Relaxed structures from a DFT study of S at the Σ5 (001) twist grain boundary in fcc Rh

They can include metastable forms and reference structures, such as a clean host or a free molecule. Learned potentials proposed many of the starting structures, and made any amorphous part.

A periodic cell (Rh149S), relaxed in r2SCAN with the first 20 atoms held:
150
Lattice="6.0093 6.0093 0 -6.0093 6.0093 0 -1.7949 2.9904 29.013" pbc="T T T"
Rh 1.199 3.612 0.053
Rh 1.199 9.621 0.053
Rh -1.803 6.61 1.849
Rh 4.206 6.611 1.849
Rh 0.623 1.818 2.097
Rh -0.586 4.186 2.097
Rh -4.228 5.393 2.096
Rh 1.781 5.392 2.096
Rh 0.623 7.827 2.097
Rh -3.02 9.035 2.098
Rh 2.989 9.035 2.098
Rh -0.586 10.195 2.097
Rh -1.814 4.178 28.816
Rh -4.18 5.386 28.814
Rh -3.021 7.82 28.818
Rh 2.988 7.82 28.818
Rh -5.389 9.029 28.817
Rh 0.62 9.029 28.817
Rh -1.814 10.187 28.816
Rh -4.18 11.394 28.814
Rh -1.21 2.397 3.915
Rh -2.403 4.829 3.915
Rh 3.603 4.83 3.918
Rh -0.018 6.02 3.913
Rh -3.599 7.214 3.916
Rh 2.409 7.214 3.917
Rh -1.21 8.411 3.916
Rh -0.016 12.028 3.916
Rh 1.198 3.613 3.956
Rh 1.199 9.623 3.954
Rh 0.591 1.81 5.828
Rh -0.618 4.223 5.828
Rh -4.21 5.432 5.832
Rh 1.794 5.432 5.835
Rh -1.811 6.626 5.827
Rh 4.196 6.624 5.83
Rh 0.59 7.821 5.829
Rh -3.007 9.029 5.83
Rh 3.002 9.027 5.827
Rh -0.616 10.233 5.831
Rh -1.209 2.43 7.725
Rh 1.181 3.625 7.736
Rh -2.419 4.825 7.729
Rh -0.017 6.03 7.728
Rh -3.611 7.238 7.731
Rh 2.385 7.244 7.734
Rh -1.209 8.436 7.728
Rh 1.186 9.65 7.742
Rh -2.425 10.836 7.732
Rh -0.01 12.043 7.727
Rh -0.614 4.246 9.637
Rh -4.229 5.436 9.64
Rh 1.779 5.443 9.622
Rh -1.825 6.625 9.63
Rh 4.199 6.656 9.604
Rh -5.415 7.84 9.64
Rh 0.584 7.839 9.632
Rh -3.03 9.03 9.631
Rh 2.98 9.048 9.63
Rh -0.613 10.258 9.63
Rh -1.22 2.436 11.502
Rh -2.437 4.84 11.543
Rh -0.011 6.046 11.542
Rh 2.37 7.246 11.528
Rh -1.232 8.426 11.498
Rh -2.43 10.888 11.473
Rh 1.205 3.626 11.565
Rh -3.624 7.208 11.556
Rh 1.163 9.665 11.56
Rh -0.011 12.053 11.555
Rh 2.991 9.026 13.347
S -3.019 9.522 13.293
Rh -0.659 4.227 13.369
Rh -1.791 6.64 13.374
Rh 4.212 6.695 13.367
Rh -5.463 7.865 13.401
Rh 0.545 7.886 13.381
Rh -0.774 10.198 13.425
Rh -4.227 5.435 13.594
Rh 1.796 5.483 13.617
Rh -1.182 2.375 15.432
Rh -1.121 8.332 15.463
Rh -3.59 9.512 15.486
Rh -2.361 11.951 15.649
Rh 0.034 4.781 15.66
Rh -2.396 5.939 15.652
Rh -4.769 7.112 15.659
Rh 1.264 7.144 15.655
Rh 2.408 9.59 15.664
Rh 0.068 10.78 15.678
Rh -1.767 4.145 17.478
Rh 1.846 5.331 17.477
Rh -4.17 5.361 17.529
Rh -0.573 6.573 17.476
Rh -2.972 7.777 17.455
Rh 3.05 7.765 17.473
Rh -5.386 8.963 17.46
Rh 0.627 8.959 17.487
Rh -1.776 10.14 17.451
Rh -0.578 12.576 17.484
Rh -1.173 2.358 19.385
Rh 0.023 4.762 19.378
Rh -2.366 5.971 19.388
Rh -4.782 7.181 19.387
Rh 1.229 7.161 19.378
Rh -1.179 8.367 19.384
Rh -3.577 9.564 19.379
Rh 2.432 9.558 19.387
Rh 0.014 10.772 19.388
Rh -2.373 11.971 19.378
Rh -1.784 4.171 21.283
Rh -4.188 5.37 21.28
Rh 1.826 5.37 21.286
Rh -0.572 6.571 21.285
Rh -2.982 7.77 21.283
Rh 3.03 7.767 21.279
Rh -5.385 8.983 21.284
Rh 0.622 8.976 21.279
Rh -1.786 10.178 21.283
Rh -0.573 12.583 21.287
Rh 0.024 4.779 23.187
Rh -2.386 5.973 23.185
Rh -4.791 7.187 23.185
Rh 1.22 7.186 23.186
Rh -7.2 8.384 23.181
Rh -1.189 8.381 23.181
Rh -3.587 9.584 23.184
Rh 2.421 9.583 23.18
Rh 0.023 10.785 23.185
Rh -2.384 11.983 23.186
Rh -1.781 4.185 25.084
Rh -4.195 5.394 25.083
Rh -0.589 6.588 25.083
Rh -2.99 7.782 25.082
Rh 3.021 7.783 25.083
Rh -5.403 8.988 25.084
Rh 0.607 8.987 25.083
Rh -1.78 10.193 25.084
Rh -4.195 11.403 25.084
Rh -0.588 12.597 25.082
Rh 0.005 4.806 26.998
Rh -2.382 5.999 26.997
Rh -4.812 7.192 26.998
Rh 1.198 7.192 26.997
Rh -7.199 8.384 26.999
Rh -1.189 8.385 27
Rh -3.597 9.6 26.959
Rh 2.413 9.6 26.96
Rh 0.006 10.814 26.998
Rh -2.382 12.008 26.997

A periodic cell (Rh149S), relaxed in r2SCAN with the first 20 atoms held:
150
Lattice="6.0093 6.0093 0 -6.0093 6.0093 0 -1.7949 2.9904 29.013" pbc="T T T"
Rh 1.199 3.612 0.053
Rh 1.199 9.621 0.053
Rh -1.803 6.61 1.849
Rh 4.206 6.611 1.849
Rh 0.623 1.818 2.097
Rh -0.586 4.186 2.097
Rh -4.228 5.393 2.096
Rh 1.781 5.392 2.096
Rh 0.623 7.827 2.097
Rh -3.02 9.035 2.098
Rh 2.989 9.035 2.098
Rh -0.586 10.195 2.097
Rh -1.814 4.178 28.816
Rh -4.18 5.386 28.814
Rh -3.021 7.82 28.818
Rh 2.988 7.82 28.818
Rh -5.389 9.029 28.817
Rh 0.62 9.029 28.817
Rh -1.814 10.187 28.816
Rh -4.18 11.394 28.814
Rh -1.212 2.383 3.914
Rh -2.406 4.814 3.917
Rh 3.604 4.813 3.917
Rh -0.018 6.004 3.917
Rh -3.599 7.199 3.917
Rh 2.409 7.198 3.917
Rh -1.21 8.393 3.914
Rh -0.017 12.014 3.916
Rh 1.199 3.6 3.953
Rh 1.198 9.608 3.954
Rh 0.59 1.782 5.826
Rh -0.619 4.193 5.827
Rh -4.215 5.403 5.833
Rh 1.794 5.4 5.834
Rh -1.812 6.594 5.831
Rh 4.196 6.594 5.828
Rh 0.59 7.788 5.828
Rh -3.006 8.996 5.829
Rh 3.002 8.997 5.828
Rh -0.618 10.202 5.828
Rh -1.21 2.381 7.725
Rh 1.181 3.583 7.734
Rh -2.427 4.779 7.732
Rh -0.014 5.981 7.733
Rh -3.616 7.196 7.729
Rh 2.396 7.194 7.73
Rh -1.206 8.389 7.73
Rh 1.183 9.594 7.732
Rh -2.425 10.791 7.728
Rh -0.017 11.997 7.728
Rh -0.622 4.173 9.637
Rh -4.228 5.38 9.63
Rh 1.789 5.38 9.633
Rh -1.824 6.57 9.623
Rh 4.186 6.576 9.63
Rh -5.426 7.781 9.636
Rh 0.594 7.783 9.627
Rh -3.034 8.99 9.626
Rh 2.982 8.982 9.636
Rh -0.619 10.202 9.63
Rh -1.24 2.341 11.536
Rh 1.181 3.582 11.537
Rh -2.438 4.777 11.54
Rh -0.018 5.973 11.527
Rh -3.635 7.165 11.534
Rh -1.232 8.382 11.483
Rh 1.187 9.587 11.532
Rh 2.384 7.152 11.56
Rh -2.427 10.798 11.557
Rh -0.015 11.985 11.554
Rh -1.803 6.601 13.349
Rh 0.542 7.791 13.34
Rh -0.654 4.156 13.356
Rh -5.436 7.803 13.356
Rh -3.004 8.961 13.359
Rh 2.971 8.964 13.364
Rh -0.632 10.134 13.351
Rh 1.729 5.341 13.546
Rh 4.192 6.521 13.525
Rh -4.219 5.395 13.581
Rh -1.184 2.481 15.394
Rh -1.174 8.441 15.417
Rh 0.068 4.879 15.635
Rh -4.738 7.228 15.642
Rh 1.386 7.189 15.588
Rh -3.611 9.641 15.64
Rh 2.408 9.695 15.65
Rh 0.068 10.864 15.614
Rh -2.379 6.016 15.664
S 3.634 6.516 15.723
Rh -0.596 12.639 17.449
Rh -1.76 4.24 17.486
Rh -4.181 5.438 17.511
Rh 1.841 5.419 17.515
Rh -0.552 6.657 17.455
Rh -2.958 7.841 17.468
Rh 3.043 7.881 17.54
Rh -5.387 9.045 17.474
Rh 0.62 9.043 17.458
Rh -1.776 10.211 17.455
Rh -1.168 2.435 19.394
Rh 0.025 4.833 19.383
Rh -2.368 6.041 19.385
Rh -4.785 7.246 19.378
Rh 1.222 7.25 19.387
Rh -1.17 8.437 19.376
Rh -3.573 9.627 19.379
Rh 2.42 9.659 19.406
Rh 0.015 10.842 19.375
Rh -2.368 12.033 19.385
Rh -1.774 4.232 21.278
Rh -4.182 5.435 21.287
Rh 1.826 5.431 21.283
Rh -0.576 6.643 21.278
Rh -2.986 7.827 21.282
Rh 3.029 7.828 21.28
Rh -5.383 9.039 21.283
Rh 0.62 9.043 21.285
Rh -1.787 10.235 21.282
Rh -0.571 12.637 21.283
Rh 0.025 4.823 23.186
Rh -2.384 6.017 23.187
Rh -4.79 7.231 23.185
Rh 1.218 7.232 23.183
Rh -7.197 8.429 23.179
Rh -1.192 8.428 23.182
Rh -3.588 9.63 23.185
Rh 2.424 9.628 23.182
Rh 0.024 10.831 23.186
Rh -2.384 12.028 23.184
Rh -1.78 4.216 25.084
Rh -4.194 5.422 25.085
Rh -0.588 6.618 25.082
Rh -2.989 7.812 25.083
Rh 3.022 7.813 25.08
Rh -5.403 9.02 25.087
Rh 0.606 9.018 25.085
Rh -1.782 10.225 25.084
Rh -4.194 11.435 25.083
Rh -0.587 12.627 25.081
Rh 0.005 4.822 26.999
Rh -2.382 6.014 26.998
Rh -4.811 7.208 26.997
Rh 1.199 7.207 26.998
Rh -7.199 8.4 26.999
Rh -1.189 8.4 26.997
Rh -3.596 9.615 26.96
Rh 2.413 9.614 26.959
Rh 0.006 10.831 26.998
Rh -2.382 12.023 26.997

A periodic cell (Rh149S), relaxed in r2SCAN with the first 20 atoms held:
150
Lattice="6.0093 6.0093 0 -6.0093 6.0093 0 -1.7949 2.9904 29.013" pbc="T T T"
Rh 1.199 3.612 0.053
Rh 1.199 9.621 0.053
Rh -1.803 6.61 1.849
Rh 4.206 6.611 1.849
Rh 0.623 1.818 2.097
Rh -0.586 4.186 2.097
Rh -4.228 5.393 2.096
Rh 1.781 5.392 2.096
Rh 0.623 7.827 2.097
Rh -3.02 9.035 2.098
Rh 2.989 9.035 2.098
Rh -0.586 10.195 2.097
Rh -1.814 4.178 28.816
Rh -4.18 5.386 28.814
Rh -3.021 7.82 28.818
Rh 2.988 7.82 28.818
Rh -5.389 9.029 28.817
Rh 0.62 9.029 28.817
Rh -1.814 10.187 28.816
Rh -4.18 11.394 28.814
Rh -1.208 2.4 3.915
Rh -2.401 4.829 3.916
Rh 3.605 4.83 3.916
Rh -0.015 6.02 3.912
Rh -3.594 7.214 3.917
Rh 2.412 7.215 3.917
Rh -1.207 8.412 3.916
Rh -0.015 12.03 3.914
Rh 1.201 3.612 3.956
Rh 1.203 9.624 3.954
Rh 0.597 1.811 5.828
Rh -0.613 4.223 5.827
Rh -4.204 5.433 5.832
Rh 1.8 5.433 5.833
Rh -1.805 6.626 5.83
Rh 4.202 6.624 5.827
Rh 0.596 7.822 5.827
Rh -2.999 9.028 5.829
Rh 3.007 9.028 5.828
Rh -0.609 10.234 5.829
Rh -1.204 2.417 7.732
Rh 1.188 3.629 7.731
Rh -2.403 4.825 7.733
Rh -0.006 6.036 7.726
Rh -3.604 7.24 7.729
Rh 2.396 7.242 7.73
Rh -1.199 8.44 7.729
Rh 1.197 9.651 7.74
Rh -2.417 10.836 7.73
Rh -0.005 12.04 7.724
Rh -0.608 4.248 9.628
Rh -4.217 5.438 9.63
Rh 1.798 5.441 9.626
Rh -1.812 6.638 9.627
Rh 4.207 6.641 9.623
Rh -5.407 7.841 9.631
Rh 0.603 7.841 9.637
Rh 2.994 9.047 9.624
Rh -3.029 9.051 9.638
Rh -0.611 10.256 9.637
Rh -1.196 2.438 11.505
Rh 1.205 3.649 11.547
Rh -2.414 4.856 11.538
Rh 0.017 6.039 11.528
Rh -3.642 7.238 11.523
Rh 2.395 7.237 11.531
Rh -1.23 8.457 11.484
Rh 1.209 9.671 11.536
Rh -2.451 10.868 11.537
Rh 0.009 12.057 11.556
Rh -0.619 4.235 13.348
Rh 3.026 9.041 13.346
Rh -1.802 6.649 13.357
Rh 4.218 6.679 13.358
Rh -5.403 7.902 13.4
Rh 0.617 7.865 13.366
Rh -0.627 10.25 13.365
Rh -4.211 5.443 13.602
Rh 1.795 5.482 13.553
S -2.383 8.846 13.705
Rh -1.198 2.366 15.421
Rh -3.706 9.54 15.364
Rh -1.103 8.334 15.504
Rh -2.392 11.938 15.636
Rh 0.008 4.782 15.656
Rh -2.426 5.909 15.663
Rh -4.795 7.111 15.669
Rh 1.254 7.135 15.661
Rh 2.385 9.575 15.66
Rh 0.048 10.803 15.695
Rh -1.785 4.141 17.481
Rh 1.828 5.317 17.467
Rh -4.195 5.353 17.534
Rh -0.583 6.565 17.478
Rh -2.996 7.769 17.46
Rh 3.032 7.762 17.474
Rh -5.399 8.965 17.46
Rh 0.614 8.957 17.504
Rh -1.8 10.146 17.452
Rh -0.605 12.583 17.486
Rh -1.189 2.355 19.389
Rh 0.012 4.756 19.382
Rh -2.379 5.971 19.385
Rh -4.799 7.181 19.382
Rh 1.215 7.163 19.383
Rh -1.196 8.364 19.381
Rh -3.591 9.561 19.376
Rh 2.427 9.558 19.396
Rh -0.004 10.767 19.387
Rh -2.393 11.968 19.376
Rh -1.796 4.175 21.282
Rh -4.203 5.371 21.278
Rh 1.814 5.369 21.286
Rh -0.583 6.571 21.288
Rh -2.994 7.768 21.283
Rh 3.02 7.766 21.282
Rh -5.398 8.981 21.285
Rh 0.61 8.974 21.281
Rh -1.799 10.176 21.283
Rh -0.586 12.58 21.287
Rh 0.013 4.778 23.186
Rh -2.396 5.973 23.186
Rh -4.801 7.185 23.185
Rh 1.212 7.186 23.186
Rh -7.208 8.383 23.182
Rh -1.198 8.381 23.182
Rh -3.597 9.582 23.184
Rh 2.413 9.584 23.18
Rh 0.014 10.783 23.184
Rh -2.393 11.981 23.187
Rh -1.787 4.185 25.084
Rh -4.202 5.392 25.084
Rh -0.595 6.587 25.084
Rh -2.997 7.781 25.082
Rh 3.015 7.782 25.083
Rh -5.41 8.988 25.084
Rh 0.601 8.987 25.083
Rh -1.786 10.192 25.084
Rh -4.2 11.403 25.085
Rh -0.594 12.596 25.084
Rh 0.002 4.805 26.998
Rh -2.385 5.998 26.996
Rh -4.815 7.192 26.998
Rh 1.195 7.192 26.997
Rh -7.202 8.385 27
Rh -1.192 8.384 27
Rh -3.599 9.599 26.959
Rh 2.41 9.599 26.96
Rh 0.003 10.814 26.998
Rh -2.385 12.007 26.998

A periodic cell (Rh149S), relaxed in r2SCAN with the first 20 atoms held:
150
Lattice="6.0093 6.0093 0 -6.0093 6.0093 0 -1.7949 2.9904 29.013" pbc="T T T"
Rh 1.199 3.612 0.053
Rh 1.199 9.621 0.053
Rh -1.803 6.61 1.849
Rh 4.206 6.611 1.849
Rh 0.623 1.818 2.097
Rh -0.586 4.186 2.097
Rh -4.228 5.393 2.096
Rh 1.781 5.392 2.096
Rh 0.623 7.827 2.097
Rh -3.02 9.035 2.098
Rh 2.989 9.035 2.098
Rh -0.586 10.195 2.097
Rh -1.814 4.178 28.816
Rh -4.18 5.386 28.814
Rh -3.021 7.82 28.818
Rh 2.988 7.82 28.818
Rh -5.389 9.029 28.817
Rh 0.62 9.029 28.817
Rh -1.814 10.187 28.816
Rh -4.18 11.394 28.814
Rh -1.205 2.38 3.915
Rh -2.399 4.813 3.913
Rh 3.612 4.813 3.914
Rh -0.011 6.005 3.916
Rh -3.592 7.2 3.918
Rh 2.415 7.198 3.916
Rh -1.204 8.392 3.914
Rh -0.008 12.013 3.917
Rh 1.202 3.599 3.955
Rh 1.205 9.607 3.955
Rh 0.602 1.778 5.829
Rh -0.606 4.192 5.829
Rh -4.198 5.399 5.834
Rh 1.806 5.399 5.833
Rh -1.798 6.595 5.828
Rh 4.208 6.593 5.83
Rh 0.605 7.789 5.829
Rh -2.994 8.995 5.827
Rh 3.016 8.994 5.827
Rh -0.604 10.203 5.826
Rh -1.192 2.377 7.728
Rh 1.201 3.583 7.732
Rh -2.404 4.776 7.726
Rh -0.007 5.987 7.734
Rh -3.592 7.194 7.728
Rh 2.41 7.182 7.737
Rh -1.187 8.4 7.732
Rh 1.211 9.59 7.733
Rh -2.405 10.79 7.723
Rh 0.007 11.994 7.731
Rh -0.593 4.179 9.632
Rh -4.202 5.379 9.626
Rh 1.813 5.381 9.63
Rh -1.796 6.57 9.623
Rh 4.215 6.57 9.632
Rh -5.384 7.776 9.638
Rh 0.611 7.781 9.624
Rh -3.006 8.985 9.631
Rh 3.003 8.986 9.638
Rh -0.602 10.186 9.628
Rh -1.177 2.36 11.483
Rh 1.239 3.578 11.526
Rh -2.417 4.782 11.529
Rh 0.013 5.964 11.538
Rh -3.608 7.167 11.544
Rh 2.398 7.155 11.533
Rh -1.209 8.378 11.505
Rh 1.212 9.588 11.533
Rh 0.05 11.97 11.537
Rh -2.41 10.782 11.556
Rh 0.583 7.787 13.348
Rh -0.601 4.166 13.357
Rh -1.784 6.583 13.35
Rh 4.232 6.579 13.365
Rh -3.006 8.927 13.397
Rh 2.992 8.962 13.364
Rh -0.613 10.149 13.358
Rh -4.197 5.331 13.553
Rh 1.807 5.371 13.603
S -6.022 7.977 13.702
Rh -4.702 7.274 15.362
Rh -1.198 8.435 15.418
Rh -1.294 2.467 15.504
Rh -0.004 10.881 15.638
Rh 0.03 4.891 15.665
Rh -2.404 6.018 15.655
Rh 1.228 7.233 15.658
Rh -3.611 9.699 15.672
Rh 2.358 9.675 15.662
Rh -2.442 12.016 15.694
Rh -1.813 4.235 17.478
Rh 1.799 5.448 17.534
Rh -4.224 5.483 17.467
Rh -0.612 6.659 17.481
Rh -3.005 7.845 17.46
Rh 3 7.853 17.503
Rh -5.409 9.041 17.461
Rh 0.582 9.048 17.475
Rh -1.791 10.236 17.487
Rh -0.596 12.673 17.452
Rh -1.198 2.436 19.382
Rh -0.017 4.83 19.385
Rh -2.409 6.046 19.382
Rh -4.814 7.248 19.378
Rh 1.186 7.251 19.398
Rh -1.205 8.444 19.39
Rh -3.606 9.628 19.381
Rh 2.398 9.647 19.381
Rh -0.004 10.853 19.377
Rh -2.394 12.054 19.387
Rh -1.812 4.231 21.284
Rh -4.209 5.433 21.286
Rh 1.807 5.433 21.279
Rh -0.599 6.627 21.287
Rh -3.008 7.829 21.286
Rh 3.003 7.836 21.28
Rh -5.411 9.042 21.283
Rh 0.593 9.044 21.282
Rh -1.809 10.241 21.282
Rh -0.596 12.644 21.288
Rh 0.007 4.823 23.186
Rh -2.403 6.018 23.187
Rh -4.808 7.235 23.187
Rh 1.2 7.233 23.184
Rh -7.218 8.43 23.182
Rh -1.209 8.427 23.182
Rh -3.605 9.632 23.182
Rh 2.401 9.63 23.184
Rh 0.004 10.833 23.187
Rh -2.403 12.031 23.184
Rh -1.793 4.216 25.086
Rh -4.209 5.425 25.085
Rh -0.6 6.619 25.082
Rh -3.001 7.813 25.082
Rh 3.007 7.814 25.081
Rh -5.414 9.021 25.084
Rh 0.593 9.02 25.084
Rh -1.794 10.227 25.085
Rh -4.207 11.435 25.084
Rh -0.601 12.63 25.082
Rh -0.001 4.822 26.998
Rh -2.389 6.014 26.997
Rh -4.818 7.208 26.998
Rh 1.192 7.208 26.998
Rh -7.205 8.401 26.999
Rh -1.196 8.401 26.998
Rh -3.603 9.615 26.96
Rh 2.406 9.615 26.96
Rh -0.001 10.832 27
Rh -2.389 12.024 26.997

A periodic cell (Rh149S), relaxed in r2SCAN with the first 20 atoms held:
150
Lattice="6.0093 6.0093 0 -6.0093 6.0093 0 -1.7949 2.9904 29.013" pbc="T T T"
Rh 1.199 3.612 0.053
Rh 1.199 9.621 0.053
Rh -1.803 6.61 1.849
Rh 4.206 6.611 1.849
Rh 0.623 1.818 2.097
Rh -0.586 4.186 2.097
Rh -4.228 5.393 2.096
Rh 1.781 5.392 2.096
Rh 0.623 7.827 2.097
Rh -3.02 9.035 2.098
Rh 2.989 9.035 2.098
Rh -0.586 10.195 2.097
Rh -1.814 4.178 28.816
Rh -4.18 5.386 28.814
Rh -3.021 7.82 28.818
Rh 2.988 7.82 28.818
Rh -5.389 9.029 28.817
Rh 0.62 9.029 28.817
Rh -1.814 10.187 28.816
Rh -4.18 11.394 28.814
Rh -1.196 2.392 3.915
Rh -2.393 4.82 3.918
Rh 3.619 4.824 3.917
Rh -0.005 6.015 3.918
Rh -3.585 7.208 3.913
Rh 2.423 7.208 3.912
Rh -1.197 8.403 3.915
Rh -0.003 12.022 3.917
Rh 1.211 3.61 3.955
Rh 1.21 9.616 3.954
Rh 0.617 1.796 5.829
Rh -0.591 4.211 5.829
Rh -4.186 5.417 5.832
Rh 1.823 5.421 5.833
Rh -1.785 6.613 5.828
Rh 4.226 6.614 5.829
Rh 0.614 7.809 5.829
Rh -2.982 9.016 5.824
Rh 3.03 9.015 5.828
Rh -0.592 10.223 5.83
Rh -1.168 2.407 7.728
Rh 1.222 3.613 7.733
Rh -2.387 4.807 7.728
Rh 0.024 6.016 7.728
Rh -3.577 7.223 7.724
Rh 2.437 7.224 7.726
Rh -1.182 8.422 7.733
Rh 1.219 9.608 7.737
Rh -2.384 10.826 7.73
Rh 0.036 12.019 7.736
Rh -0.565 4.232 9.638
Rh -4.178 5.421 9.63
Rh 1.834 5.414 9.626
Rh -1.773 6.61 9.625
Rh 4.235 6.61 9.631
Rh -5.367 7.822 9.636
Rh 0.642 7.819 9.628
Rh -2.974 9.014 9.628
Rh 3.033 9.024 9.633
Rh -0.569 10.227 9.624
Rh -1.157 2.428 11.482
Rh 1.251 3.658 11.539
Rh -2.37 4.845 11.524
Rh 0.044 6.011 11.546
Rh 2.432 7.194 11.529
Rh -1.168 8.408 11.504
Rh 1.251 9.628 11.541
Rh -2.374 10.828 11.531
Rh 0.055 12.014 11.533
Rh -3.569 7.201 11.556
Rh -0.573 10.199 13.346
Rh -1.718 6.61 13.397
Rh 4.257 6.596 13.365
Rh -5.373 7.838 13.363
Rh 0.629 7.835 13.352
Rh -2.936 9.004 13.355
Rh 3.049 9.013 13.355
Rh -4.169 5.412 13.603
Rh 1.878 5.417 13.554
S -0.763 3.587 13.708
Rh -0.063 4.9 15.372
Rh -1.228 8.404 15.421
Rh -1.273 2.299 15.507
Rh -3.675 9.599 15.633
Rh -2.492 5.992 15.669
Rh -4.813 7.157 15.691
Rh 1.188 7.195 15.655
Rh 2.312 9.63 15.66
Rh -0.03 10.828 15.663
Rh -2.467 11.962 15.664
Rh -1.837 4.193 17.46
Rh -4.251 5.391 17.534
Rh 1.725 5.376 17.469
Rh -0.641 6.597 17.458
Rh -3.031 7.812 17.485
Rh 2.97 7.79 17.48
Rh -5.464 9.007 17.453
Rh 0.548 8.988 17.483
Rh -1.844 10.183 17.474
Rh -0.645 12.603 17.501
Rh -1.237 2.395 19.38
Rh -0.044 4.789 19.376
Rh -2.424 5.997 19.382
Rh -4.846 7.208 19.388
Rh 1.161 7.192 19.382
Rh -1.237 8.396 19.389
Rh -3.645 9.598 19.378
Rh 2.375 9.586 19.384
Rh -0.047 10.789 19.396
Rh -2.439 12.002 19.382
Rh -1.835 4.192 21.282
Rh -4.235 5.401 21.279
Rh 1.775 5.394 21.285
Rh -0.623 6.595 21.29
Rh -3.033 7.793 21.284
Rh 2.977 7.789 21.283
Rh -5.439 9.006 21.283
Rh 0.579 9.002 21.282
Rh -1.837 10.196 21.282
Rh -0.628 12.605 21.285
Rh -0.015 4.795 23.187
Rh -2.424 5.992 23.185
Rh -4.83 7.205 23.185
Rh 1.183 7.205 23.186
Rh -7.239 8.399 23.181
Rh -1.227 8.399 23.183
Rh -3.626 9.601 23.184
Rh 2.385 9.603 23.183
Rh -0.014 10.804 23.184
Rh -2.423 11.998 23.186
Rh -1.807 4.197 25.083
Rh -4.222 5.405 25.083
Rh -0.613 6.601 25.082
Rh -3.016 7.794 25.084
Rh 2.995 7.794 25.085
Rh -5.43 8.999 25.085
Rh 0.582 9.001 25.084
Rh -1.805 10.205 25.084
Rh -4.221 11.413 25.084
Rh -0.615 12.608 25.082
Rh -0.008 4.812 26.998
Rh -2.396 6.005 26.996
Rh -4.825 7.198 26.998
Rh 1.185 7.198 26.999
Rh -7.211 8.391 27
Rh -1.202 8.39 26.999
Rh -3.609 9.605 26.96
Rh 2.4 9.606 26.959
Rh -0.007 10.821 26.998
Rh -2.396 12.014 26.996
